Relaxed structures from a DFT study of these cases:
- solid Zr(C14H20NSi2)(NMe2) (C14H20NSi2 has SMILES C[Si](C)([N-][Si](C)(C)[c-]1cccc1)[c-]1cccc1); molecular crystal, 4 formula units per primitive cell
- gaseous Zr(C14H20NSi2)(NMe2) (C14H20NSi2 has SMILES C[Si](C)([N-][Si](C)(C)[c-]1cccc1)[c-]1cccc1); 4 formula units per primitive cell

They can include metastable forms, forms that only their symmetry keeps from distorting, and reference structures, such as a clean host or a free molecule. Many lattices were held, and may come from another functional.

The crystal (ZrSi2C16H26N2), relaxed in rev-vdW-DF2 with the lattice free:
{"group": "P2_1/c", "cell": {"a": 8.717, "b": 26.887, "c": 8.361, "beta": 110.79}, "sites": [["C", "4e", 0.0679, 0.1278, 0.387], ["C", "4e", 0.119, 0.2163, 0.7216], ["C", "4e", 0.1882, 0.5362, 0.56], ["C", "4e", 0.2054, 0.0278, 0.5571], ["C", "4e", 0.2054, 0.1468, 0.03], ["C", "4e", 0.2334, 0.693, 0.4744], ["C", "4e", 0.2749, 0.6044, 0.9187], ["C", "4e", 0.286, 0.7212, 0.6282], ["C", "4e", 0.3302, 0.6537, 0.97], ["C", "4e", 0.3656, 0.5621, 0.4172], ["C", "4e", 0.3741, 0.6811, 0.4343], ["C", "4e", 0.4156, 0.5742, 0.9443], ["C", "4e", 0.4402, 0.1042, 0.4905], ["C", "4e", 0.459, 0.7264, 0.6823], ["C", "4e", 0.4831, 0.2011, 0.9365], ["C", "4e", 0.4963, 0.1536, 0.475], ["H", "4e", 0.0005, 0.6983, 0.8437], ["H", "4e", 0.0329, 0.1097, 0.2606], ["H", "4e", 0.0397, 0.6267, 0.073], ["H", "4e", 0.0808, 0.538, 0.438], ["H", "4e", 0.0882, 0.1266, 0.9729], ["H", "4e", 0.0959, 0.1671, 0.3721], ["H", "4e", 0.0996, 0.2464, 0.8024], ["H", "4e", 0.1076, 0.6824, 0.4006], ["H", "4e", 0.1157, 0.0221, 0.6208], ["H", "4e", 0.1417, 0.5427, 0.6644], ["H", "4e", 0.1475, 0.5921, 0.872], ["H", "4e", 0.1548, 0.011, 0.4284], ["H", "4e", 0.1581, 0.2334, 0.6224], ["H", "4e", 0.1847, 0.1775, 0.1075], ["H", "4e", 0.2074, 0.737, 0.6917], ["H", "4e", 0.2352, 0.0026, 0.0712], ["H", "4e", 0.2546, 0.6859, 0.9701], ["H", "4e", 0.2693, 0.5713, 0.292], ["H", "4e", 0.2945, 0.1211, 0.1174], ["H", "4e", 0.3175, 0.0074, 0.6314], ["H", "4e", 0.3738, 0.659, 0.3248], ["H", "4e", 0.3946, 0.522, 0.4132], ["H", "4e", 0.4132, 0.535, 0.9101], ["H", "4e", 0.4191, 0.1865, 0.4333], ["H", "4e", 0.4651, 0.2451, 0.7004], ["H", "4e", 0.4777, 0.5828, 0.4277], ["N", "4e", 0.3134, 0.572, 0.5618], ["N", "4e", 0.3243, 0.1239, 0.7422], ["Si", "4e", 0.2497, 0.0954, 0.5449], ["Si", "4e", 0.2751, 0.1706, 0.8562], ["Zr", "4e", 0.4167, 0.6343, 0.713]]}

A free molecule (16 C, 26 H, 2 N, 2 Si and 1 Zr atoms), relaxed in rev-vdW-DF2:
47
pbc="F F F"
H -3.868 -2.256 -0.646
H -2.566 -2.44 -1.844
H -3.683 -1.047 -1.941
H -3.646 0.635 -0.304
H -2.348 0.741 0.9
H -3.671 -0.454 1.113
H -1.438 1.779 -2.422
H -0.615 3.32 -2.094
H -0.208 2.397 -3.563
H 2.449 3.281 -1.217
H 2.77 2.403 -2.733
H 3.305 1.722 -1.176
H 3.298 1.151 1.494
H 2.842 1.938 3.026
H 2.782 2.852 1.498
H -0.249 3.539 2.155
H -0.042 2.634 3.676
H -1.373 2.226 2.563
H -0.611 -3.386 -2.29
H 1.751 -3.507 -1.01
H -1.523 -3.094 2.199
H 1.029 -3.686 1.558
H -1.029 -0.82 -3.028
H 2.793 -1.024 -0.942
H -1.649 -0.471 2.767
H 2.473 -1.411 1.694
N -2.226 -0.929 -0.4
N 0.363 1.04 0.089
C -3.113 -1.701 -1.245
C -3 0.032 0.37
C -0.472 2.305 -2.498
C 2.496 2.278 -1.673
C 2.597 1.866 1.954
C -0.319 2.539 2.613
C 0.052 -2.543 -2.105
C 1.3 -2.61 -1.43
C -0.691 -2.392 2.173
C 0.651 -2.7 1.823
C -0.142 -1.2 -2.526
C 1.858 -1.309 -1.426
C -0.747 -1.013 2.49
C 1.413 -1.506 1.929
C 0.965 -0.406 -2.1
C 0.551 -0.434 2.329
Si 0.848 1.39 -1.53
Si 0.811 1.331 1.727
Zr -0.169 -1.057 0.004
